Relaxed crystal structures

AgZnInO3 (R3m), relaxed in r2SCAN:
{"group": "R3m", "cell": {"a": 3.27, "c": 26.733}, "sites": [["Ag", "3a", 0, 0, 0], ["O", "3a", 0, 0, 0.078], ["In", "3a", 0, 0, 0.7851], ["O", "3a", 0, 0, 0.4927], ["Zn", "3a", 0, 0, 0.5662], ["O", "3a", 0, 0, 0.9214]]}

Ag2GaBO4 (Pc), relaxed in r2SCAN:
{"group": "Pn", "cell": {"a": 6.828, "b": 5.194, "c": 5.11, "beta": 89.68}, "sites": [["Ag", "2a", 0.125, 0.2287, 0.48], ["Ag", "2a", 0.3923, 0.7093, 0.473], ["B", "2a", 0.3851, 0.2878, -0.0182], ["Ga", "2a", 0.1328, 0.7883, -0.0171], ["O", "2a", 0.2161, 0.1215, 0.9118], ["O", "2a", 0.3338, 0.5593, 0.9119], ["O", "2a", 0.0639, 0.7844, 0.3337], ["O", "2a", 0.4224, 0.2686, 0.2661]]}

Ag2BeGa2O5 (R3m), relaxed in r2SCAN:
{"group": "R3m", "cell": {"a": 2.937, "c": 43.857}, "sites": [["Ag", "3a", 0, 0, 0], ["O", "3a", 0, 0, 0.048], ["Ga", "3a", 0, 0, 0.738], ["O", "3a", 0, 0, 0.428], ["Ag", "3a", 0, 0, 0.4759], ["O", "3a", 0, 0, 0.5239], ["Ga", "3a", 0, 0, 0.8804], ["O", "3a", 0, 0, 0.2373], ["Be", "3a", 0, 0, 0.2744], ["O", "3a", 0, 0, 0.9516]]}

Ag3BeGaSnO6 (P-6c2), no spin, relaxed in r2SCAN:
{"group": "P-6c2", "cell": {"a": 5.162, "c": 12.409}, "sites": [["Be", "2a", 0, 0, 0], ["Sn", "2c", "1/3", "2/3", 0], ["Ga", "2e", "2/3", "1/3", 0], ["Ag", "6k", 0.3298, 0.0044, 0.25], ["O", "12l", 0.321, 0.01, 0.0806]]}

Ag2BeSiO4 (I-42d), relaxed in r2SCAN:
{"group": "I-42d", "cell": {"a": 3.982, "c": 23.734}, "sites": [["Si", "4a", 0, 0, 0], ["Be", "4b", 0, 0, 0.5], ["Ag", "8d", 0.2498, 0.25, 0.125], ["O", "16e", 0.2476, 0.2469, 0.0369]]}

AgZn3ScO5 (R3m), relaxed in r2SCAN:
{"group": "R3m", "cell": {"a": 3.218, "c": 42.262}, "sites": [["Ag", "3a", 0, 0, 0], ["O", "3a", 0, 0, 0.0492], ["Sc", "3a", 0, 0, 0.7398], ["O", "3a", 0, 0, 0.431], ["Zn", "3a", 0, 0, 0.4774], ["O", "3a", 0, 0, 0.8263], ["Zn", "3a", 0, 0, 0.8729], ["O", "3a", 0, 0, 0.5552], ["Zn", "3a", 0, 0, 0.6019], ["O", "3a", 0, 0, 0.9503]]}

RbAgIn2O4 (P-3m1), relaxed in r2SCAN:
{"group": "P-3m1", "cell": {"a": 3.319, "c": 12.711}, "sites": [["Ag", "1a", 0, 0, 0], ["Rb", "1b", 0, 0, 0.5], ["In", "2d", "1/3", "2/3", 0.2467], ["O", "2c", 0, 0, 0.1639], ["O", "2d", "2/3", "1/3", 0.3361]]}

KAgIn2O4 (P-3m1), relaxed in r2SCAN:
{"group": "P-3m1", "cell": {"a": 3.298, "c": 12.415}, "sites": [["Ag", "1a", 0, 0, 0], ["K", "1b", 0, 0, 0.5], ["In", "2d", "1/3", "2/3", 0.2535], ["O", "2c", 0, 0, 0.1679], ["O", "2d", "2/3", "1/3", 0.3458]]}

CsAgIn2O4 (P-3m1), relaxed in r2SCANh:
{"group": "P-3m1", "cell": {"a": 3.354, "c": 12.96}, "sites": [["Ag", "1a", 0, 0, 0], ["Cs", "1b", 0, 0, 0.5], ["In", "2d", "1/3", "2/3", 0.2397], ["O", "2c", 0, 0, 0.1604], ["O", "2d", "2/3", "1/3", 0.3253]]}

RbAgIn2O4 (P-3m1), relaxed in r2SCAN:
{"group": "P-3m1", "cell": {"a": 3.319, "c": 25.423}, "sites": [["In", "1a", 0, 0, 0], ["O", "2d", "1/3", "2/3", 0.0416], ["Ag", "2d", "1/3", "2/3", 0.1236], ["O", "2d", "1/3", "2/3", 0.2056], ["In", "2d", "2/3", "1/3", 0.247], ["O", "2c", 0, 0, 0.2917], ["Rb", "2d", "1/3", "2/3", 0.3736], ["O", "2d", "2/3", "1/3", 0.4555], ["In", "1b", 0, 0, 0.5]]}

RbAgIn2O4 (P63/mmc), relaxed in r2SCAN:
{"group": "P6_3/mmc", "cell": {"a": 3.319, "c": 25.421}, "sites": [["Rb", "2a", 0, 0, 0], ["Ag", "2b", 0, 0, 0.25], ["In", "4f", "2/3", "1/3", 0.1266], ["O", "4f", "1/3", "2/3", 0.0819], ["O", "4e", 0, 0, 0.168]]}

RbAgIn2O4 (P-6m2), relaxed in r2SCAN:
{"group": "P-6m2", "cell": {"a": 3.318, "c": 12.701}, "sites": [["Ag", "1a", 0, 0, 0], ["Rb", "1b", 0, 0, 0.5], ["In", "2h", "1/3", "2/3", 0.2469], ["O", "2g", 0, 0, 0.164], ["O", "2i", "2/3", "1/3", 0.3364]]}
